Relaxed structures: Fm-3m ScSe(100) on R-3m Sb(0001)

10 cells of ScSe(100) on 9 of Sb(0001), with [01-1] along [10-10]; the film is strained by +1.0% and −2.8% in the plane and +0.5% along its normal. The learned potential PET-MAD placed the film on the substrate, for up to three pairs of terminations. DFT then relaxed up to 6 Å on each side of the interface, with the rest of the substrate held and the rest of the film rigid, and the same atoms of each slab alone.

The interface (72 Sb, 50 Sc and 50 Se atoms), relaxed in r2SCAN+rVV10:
172
Lattice="0 7.4992 0 -19.4834 -3.7496 0 0 0 40.32" pbc="T T F"
Sb -17.318 0.005 6.782
Sb -12.988 0.005 6.782
Sb -8.659 0.005 6.782
Sb -4.329 0.005 6.782
Sb 0.001 0.005 6.782
Sb -15.153 3.755 6.782
Sb -10.823 3.755 6.782
Sb -6.494 3.755 6.782
Sb -2.164 3.755 6.782
Sb -17.316 -2.495 8.284
Sb -12.986 -2.495 8.284
Sb -19.481 1.255 8.284
Sb -15.151 1.255 8.284
Sb -10.821 1.255 8.284
Sb -6.492 1.255 8.284
Sb -2.162 1.255 8.284
Sb -8.656 5.004 8.284
Sb -4.327 5.004 8.284
Sb -19.479 -1.246 10.603
Sb -15.149 -1.246 10.603
Sb -10.819 -1.246 10.603
Sb -6.49 -1.246 10.603
Sb -17.314 2.503 10.603
Sb -12.984 2.503 10.603
Sb -8.654 2.503 10.603
Sb -4.325 2.503 10.603
Sb -2.16 6.253 10.603
Sb -17.319 0 12.093
Sb -12.989 0 12.093
Sb -8.659 0 12.093
Sb -4.33 0 12.093
Sb 0 0 12.093
Sb -15.154 3.75 12.093
Sb -10.824 3.75 12.093
Sb -6.495 3.75 12.093
Sb -2.165 3.75 12.093
Sb -17.319 -2.5 14.355
Sb -12.989 -2.5 14.355
Sb -15.154 1.25 14.355
Sb -10.824 1.25 14.355
Sb -6.495 1.25 14.355
Sb -2.165 1.25 14.355
Sb -8.659 4.999 14.355
Sb -4.33 5 14.355
Sb 0 4.999 14.355
Sb -17.318 2.496 15.844
Sb -13 2.495 15.844
Sb -6.475 6.239 15.847
Sb -2.153 6.245 15.842
Sb -10.8 -1.258 15.853
Sb -19.48 -1.227 15.909
Sb -15.162 -1.229 15.907
Sb -8.679 2.49 15.851
Sb -4.355 2.494 15.858
Sb -12.905 -0.047 18.073
Sb -8.581 -0.017 18.075
Sb -4.295 -0.02 18.071
Sb -15.155 3.714 18.073
Sb -10.87 3.731 18.07
Sb -6.578 3.732 18.076
Sb -2.249 3.697 18.071
Sb -0.014 7.461 18.071
Sb -17.322 -0.039 18.215
Sb -17.328 -2.575 19.582
Sb -6.36 1.244 19.565
Sb -2.101 1.212 19.566
Sb -14.938 1.261 19.612
Sb -10.646 1.257 19.573
Sb -13.067 4.966 19.566
Sb -8.805 4.995 19.566
Sb -4.516 5.009 19.577
Sb -0.217 5.011 19.615
Se -19.269 -0.628 22.484
Se -15.423 -0.628 22.482
Se -11.534 -0.615 22.466
Se -7.609 -0.604 22.463
Se -3.683 -0.593 22.476
Se -7.594 3.144 22.463
Se -3.671 3.133 22.468
Se -19.267 3.162 22.498
Se -15.423 3.161 22.496
Se -11.521 3.155 22.474
Sc -17.345 -2.491 22.631
Sc -13.452 -2.488 22.605
Sc -13.52 1.277 22.579
Sc -9.611 1.269 22.567
Sc -5.678 1.265 22.581
Sc -1.752 1.26 22.608
Sc -9.524 5.017 22.578
Sc -5.591 5.022 22.566
Sc -1.689 5.029 22.584
Sc -17.347 1.269 22.708
Sc -19.289 -0.617 25.213
Sc -15.398 -0.614 25.211
Sc -11.5 -0.612 25.194
Sc -7.601 -0.605 25.188
Sc -3.703 -0.599 25.197
Sc -7.604 3.143 25.189
Sc -3.704 3.137 25.196
Sc -19.29 3.155 25.214
Sc -15.399 3.154 25.214
Sc -11.502 3.151 25.196
Se -17.343 -2.478 25.297
Se -13.449 -2.478 25.28
Se -17.345 1.271 25.306
Se -13.449 1.271 25.253
Se -9.553 1.271 25.251
Se -5.654 1.27 25.263
Se -1.756 1.271 25.282
Se -9.551 5.02 25.262
Se -5.652 5.02 25.25
Se -1.755 5.02 25.254
Sc -17.346 -2.474 27.977
Sc -13.45 -2.474 27.977
Se -19.295 -0.599 27.977
Se -15.398 -0.599 27.977
Se -11.501 -0.599 27.977
Se -7.604 -0.599 27.977
Se -3.708 -0.599 27.977
Sc -17.346 1.276 27.977
Sc -13.45 1.276 27.977
Sc -9.553 1.276 27.977
Sc -5.656 1.276 27.977
Sc -1.759 1.276 27.977
Se -19.295 3.15 27.977
Se -15.398 3.15 27.977
Se -11.501 3.15 27.977
Se -7.604 3.15 27.977
Se -3.708 3.151 27.977
Sc -9.553 5.025 27.977
Sc -5.656 5.025 27.977
Sc -1.759 5.025 27.977
Se -17.349 -2.482 30.629
Se -13.452 -2.482 30.629
Se -17.349 1.267 30.629
Se -13.452 1.267 30.629
Se -9.555 1.267 30.629
Se -5.658 1.267 30.629
Se -1.762 1.267 30.629
Se -9.555 5.017 30.629
Se -5.658 5.017 30.629
Se -1.762 5.017 30.629
Sc -19.295 -0.608 30.781
Sc -15.398 -0.608 30.781
Sc -11.501 -0.608 30.781
Sc -7.605 -0.608 30.781
Sc -3.708 -0.608 30.781
Sc -19.295 3.141 30.781
Sc -15.398 3.141 30.781
Sc -11.501 3.141 30.781
Sc -7.605 3.141 30.781
Sc -3.708 3.141 30.781
Sc -17.348 -2.483 33.201
Sc -13.451 -2.483 33.201
Sc -17.348 1.267 33.201
Sc -13.451 1.267 33.201
Sc -9.554 1.267 33.201
Sc -5.658 1.267 33.201
Sc -1.761 1.267 33.201
Sc -9.554 5.017 33.201
Sc -5.658 5.017 33.201
Sc -1.761 5.017 33.201
Se -19.296 -0.608 33.573
Se -15.4 -0.608 33.573
Se -11.503 -0.608 33.573
Se -7.606 -0.608 33.573
Se -3.71 -0.608 33.573
Se -19.296 3.142 33.573
Se -15.4 3.142 33.573
Se -11.503 3.142 33.573
Se -7.606 3.142 33.573
Se -3.71 3.142 33.573

The strained slab of Fm-3m ScSe(100) alone (50 Sc and 50 Se atoms), relaxed in r2SCAN+rVV10:
100
Lattice="0 7.4992 0 -19.4834 -3.7496 0 0 0 25.6" pbc="T T F"
Se -19.291 -0.594 7.082
Se -15.394 -0.594 7.082
Se -11.497 -0.594 7.082
Se -7.601 -0.594 7.082
Se -3.704 -0.594 7.082
Se -19.29 3.155 7.082
Se -15.394 3.155 7.081
Se -11.497 3.155 7.081
Se -7.601 3.155 7.081
Se -3.704 3.155 7.082
Sc -17.342 -2.469 7.583
Sc -13.446 -2.469 7.583
Sc -17.342 1.28 7.583
Sc -13.446 1.28 7.583
Sc -9.549 1.28 7.583
Sc -5.652 1.281 7.583
Sc -1.756 1.28 7.583
Sc -9.549 5.03 7.583
Sc -5.653 5.03 7.583
Sc -1.756 5.03 7.583
Sc -19.289 -0.594 9.877
Sc -15.393 -0.594 9.876
Sc -11.496 -0.594 9.876
Sc -7.6 -0.594 9.876
Sc -3.703 -0.594 9.877
Sc -19.29 3.156 9.877
Sc -15.393 3.156 9.876
Sc -11.496 3.156 9.876
Sc -7.599 3.156 9.876
Sc -3.703 3.156 9.877
Se -17.341 -2.469 10.163
Se -13.445 -2.468 10.163
Se -17.341 1.281 10.163
Se -13.445 1.281 10.163
Se -9.548 1.281 10.163
Se -5.651 1.281 10.163
Se -1.755 1.281 10.163
Se -9.548 5.031 10.163
Se -5.651 5.031 10.163
Se -1.755 5.031 10.163
Sc -17.34 -2.465 12.809
Sc -13.444 -2.465 12.809
Se -19.289 -0.59 12.809
Se -15.392 -0.59 12.809
Se -11.495 -0.59 12.809
Se -7.599 -0.59 12.809
Se -3.702 -0.59 12.809
Sc -17.34 1.285 12.809
Sc -13.444 1.285 12.809
Sc -9.547 1.285 12.809
Sc -5.65 1.285 12.809
Sc -1.754 1.285 12.809
Se -19.289 3.16 12.809
Se -15.392 3.16 12.809
Se -11.495 3.16 12.809
Se -7.599 3.16 12.809
Se -3.702 3.16 12.809
Sc -9.547 5.034 12.809
Sc -5.65 5.034 12.809
Sc -1.754 5.034 12.809
Se -17.343 -2.473 15.461
Se -13.446 -2.473 15.461
Se -17.343 1.276 15.461
Se -13.446 1.276 15.461
Se -9.549 1.276 15.461
Se -5.653 1.276 15.461
Se -1.756 1.276 15.461
Se -9.549 5.026 15.461
Se -5.653 5.026 15.461
Se -1.756 5.026 15.461
Sc -19.289 -0.599 15.614
Sc -15.392 -0.599 15.614
Sc -11.496 -0.599 15.614
Sc -7.599 -0.599 15.614
Sc -3.702 -0.599 15.614
Sc -19.289 3.15 15.614
Sc -15.392 3.15 15.614
Sc -11.496 3.15 15.614
Sc -7.599 3.151 15.614
Sc -3.702 3.15 15.614
Sc -17.342 -2.473 18.033
Sc -13.445 -2.473 18.033
Sc -17.342 1.276 18.033
Sc -13.445 1.276 18.033
Sc -9.549 1.276 18.033
Sc -5.652 1.276 18.033
Sc -1.755 1.276 18.033
Sc -9.549 5.026 18.033
Sc -5.652 5.026 18.033
Sc -1.755 5.026 18.033
Se -19.291 -0.599 18.405
Se -15.394 -0.599 18.405
Se -11.497 -0.599 18.405
Se -7.601 -0.599 18.405
Se -3.704 -0.599 18.405
Se -19.291 3.151 18.405
Se -15.394 3.151 18.405
Se -11.497 3.151 18.405
Se -7.601 3.151 18.405
Se -3.704 3.151 18.405
